Relaxed surfaces of Al4C3 (R-3m)

Miller indices refer to the conventional cell with roughly a = 3.3 Å, c = 24.9 Å. A slab's termination, or an adsorbate's site, needn't be the most stable one. Unless it was free, the lattice is the bulk crystal's, which may come from another functional.

A (0001) slab with CO added as an adsorbate (Al12C10O), relaxed in RPBE with the first 12 atoms held:
23
Lattice="0 5.845 0 -5.0619 2.9225 0 0 0 20.4841" pbc="T T F"
Al 0 0 5.81
Al -1.687 2.922 5.81
Al -3.375 5.845 5.81
C -1.687 0.974 6.014
C -3.375 3.897 6.014
C 0 3.897 6.014
Al -1.687 0.974 7.98
Al -3.375 3.897 7.98
Al 0 3.897 7.98
C 0 0 8.992
C -1.687 2.922 8.992
C -3.375 5.845 8.992
Al -3.39 1.957 10.006
Al -5.061 4.853 10.006
Al -1.672 4.879 10.006
C -3.372 1.946 11.969
C 0 1.951 11.968
C -1.69 4.869 11.968
Al -1.686 2.922 12.156
Al -3.374 5.844 12.157
Al -0.002 5.845 12.292
C -4.971 2.914 14.477
O -4.847 2.906 15.615

A (0001) slab with CO added as an adsorbate (Al12C10O), relaxed in RPBE with the first 12 atoms held:
23
Lattice="0 5.845 0 -5.0619 2.9225 0 0 0 20.4841" pbc="T T F"
Al 0 0 5.81
Al -1.687 2.922 5.81
Al -3.375 5.845 5.81
C -1.687 0.974 6.014
C -3.375 3.897 6.014
C 0 3.897 6.014
Al -1.687 0.974 7.98
Al -3.375 3.897 7.98
Al 0 3.897 7.98
C 0 0 8.992
C -1.687 2.922 8.992
C -3.375 5.845 8.992
Al -3.374 1.949 10.023
Al 0 1.948 10.023
Al -1.688 4.87 9.993
C 0 1.947 12.024
C -3.375 7.793 12.024
Al -1.686 3.014 12.344
Al -3.292 5.797 12.341
Al -0.086 5.794 12.337
C -1.689 4.868 13.438
C -1.672 4.874 14.77
O -1.651 4.883 15.944

A (0001) slab with CO added as an adsorbate (Al12C10O), relaxed in RPBE with the first 12 atoms held:
23
Lattice="0 5.845 0 -5.0619 2.9225 0 0 0 20.4841" pbc="T T F"
Al 0 0 5.81
Al -1.687 2.922 5.81
Al -3.375 5.845 5.81
C -1.687 0.974 6.014
C -3.375 3.897 6.014
C 0 3.897 6.014
Al -1.687 0.974 7.98
Al -3.375 3.897 7.98
Al 0 3.897 7.98
C 0 0 8.992
C -1.687 2.922 8.992
C -3.375 5.845 8.992
Al -0.013 1.966 9.985
Al -1.708 4.852 10.012
Al -3.329 7.765 9.998
C -4.938 4.807 11.915
C -3.341 7.729 11.939
C -1.633 4.84 11.959
Al -5.01 8.637 12.153
Al -1.833 2.963 12.437
Al -3.218 5.835 12.44
C -0.189 2.338 13.269
O -4.241 5.576 14.043

A (0001) slab with CO added as an adsorbate (Al12C10O), relaxed in RPBE with the first 12 atoms held:
23
Lattice="0 5.845 0 -5.0619 2.9225 0 0 0 20.4841" pbc="T T F"
Al 0 0 5.81
Al -1.687 2.922 5.81
Al -3.375 5.845 5.81
C -1.687 0.974 6.014
C -3.375 3.897 6.014
C 0 3.897 6.014
Al -1.687 0.974 7.98
Al -3.375 3.897 7.98
Al 0 3.897 7.98
C 0 0 8.992
C -1.687 2.922 8.992
C -3.375 5.845 8.992
Al -3.375 1.948 10.005
Al 0 1.948 10.005
Al -1.687 4.871 10.005
C -3.375 1.948 11.972
C 0 1.949 11.973
C -1.687 4.871 11.971
Al 0 0 12.178
Al -1.688 2.923 12.177
Al -3.375 5.845 12.177
O -1.74 2.807 16.479
C -1.231 1.854 16.843
